Relaxed crystal structures

VMoC (R-3m), relaxed in r2SCAN:
{"group": "R-3m", "cell": {"a": 2.932, "c": 28.162}, "sites": [["V", "6c", 0, 0, 0.1276], ["Mo", "6c", 0, 0, 0.378], ["C", "3a", 0, 0, 0], ["C", "3b", 0, 0, 0.5]]}

VMoC (P4/nmm), relaxed in r2SCAN:
{"group": "P4/nmm", "origin": 2, "cell": {"a": 3.001, "c": 7.676}, "sites": [["Mo", "2c", 0.25, 0.25, 0.0987], ["C", "2c", 0.25, 0.25, 0.367], ["V", "2c", 0.25, 0.25, 0.6241]]}

VMoC (Pna21), relaxed in r2SCAN:
{"group": "Pna2_1", "cell": {"a": 5.115, "b": 5.916, "c": 4.603}, "sites": [["V", "4a", 0.0784, 0.8659, 0.25], ["Mo", "4a", 0.0752, 0.3668, 0.2685], ["C", "4a", 0.2418, 0.1255, 0.001]]}

VMoC (Pca21), relaxed in r2SCAN:
{"group": "Pca2_1", "cell": {"a": 5.911, "b": 4.595, "c": 5.117}, "sites": [["V", "4a", 0.8641, -0.0124, 0.078], ["Mo", "4a", 0.8691, 0.5067, 0.425], ["C", "4a", 0.1259, 0.7682, 0.2541]]}

VMoC (C2/m), relaxed in r2SCAN:
{"group": "C2/m", "cell": {"a": 5.066, "b": 8.823, "c": 9.569, "beta": 100.19}, "sites": [["V", "4i", 0.7098, 0, 0.1209], ["V", "8j", 0.714, 0.3187, 0.126], ["Mo", "4i", 0.1335, 0, 0.3738], ["Mo", "8j", 0.1292, 0.3362, 0.3794], ["C", "4g", 0, 0.3353, 0], ["C", "8j", 0.4211, 0.334, 0.2501]]}

VMoC (P31m), relaxed in r2SCAN:
{"group": "P31m", "cell": {"a": 5.103, "c": 4.633}, "sites": [["V", "3c", 0.3422, 0, 0.25], ["Mo", "3c", 0.6623, 0, 0.7615], ["C", "1a", 0, 0, 0.0223], ["C", "2b", "1/3", "2/3", 0.4895]]}

VMoC (P21/c), relaxed in r2SCAN:
{"group": "P2_1/c", "cell": {"a": 5.096, "b": 4.62, "c": 5.923, "beta": 90.03}, "sites": [["V", "4e", 0.0763, 0.2479, 0.1192], ["Mo", "4e", 0.5794, 0.2617, 0.385], ["C", "4e", 0.2398, 0.0058, 0.3746]]}

VMoC (I41md), relaxed in r2SCAN:
{"group": "I4_1md", "cell": {"a": 4.175, "c": 8.126}, "sites": [["V", "4a", 0, 0, 0.25], ["Mo", "4a", 0, 0, 0.757], ["C", "4a", 0, 0, 0.0095]]}

VMoC (Pmn21), relaxed in r2SCAN:
{"group": "Pmn2_1", "cell": {"a": 2.942, "b": 4.579, "c": 5.151}, "sites": [["V", "2a", 0, 0.0165, 0.337], ["Mo", "2a", 0, 0.494, 0.6411], ["C", "2a", 0, 0.231, -0.0153]]}

VMoC (Pca21), relaxed in r2SCAN:
{"group": "Pca2_1", "cell": {"a": 5.922, "b": 4.589, "c": 10.225}, "sites": [["V", "4a", 0.0167, -0.0157, 0.17], ["V", "4a", 0.2586, -0.0124, 0.4192], ["Mo", "4a", 0.0065, 0.5064, 0.843], ["Mo", "4a", 0.2483, 0.5056, 0.0934], ["C", "4a", 0.004, 0.2305, 0.0075], ["C", "4a", 0.2516, 0.2319, 0.2575]]}

VMoC (P21/c), relaxed in r2SCAN:
{"group": "P2_1/c", "cell": {"a": 5.435, "b": 5.156, "c": 5.449, "beta": 114.58}, "sites": [["V", "4e", 0.8707, 0.3479, 0.6275], ["Mo", "4e", 0.6319, 0.6516, 0.8677], ["C", "4e", 0.7586, 0.0065, 0.7536]]}

VMoC (P21212), relaxed in r2SCAN:
{"group": "P2_12_12", "cell": {"a": 4.604, "b": 5.131, "c": 5.893}, "sites": [["V", "4c", 0.2401, 0.8226, 0.8686], ["Mo", "4c", 0.2572, 0.83, 0.3661], ["C", "2a", 0, 0, 0.1125], ["C", "2b", 0, 0.5, 0.3603]]}
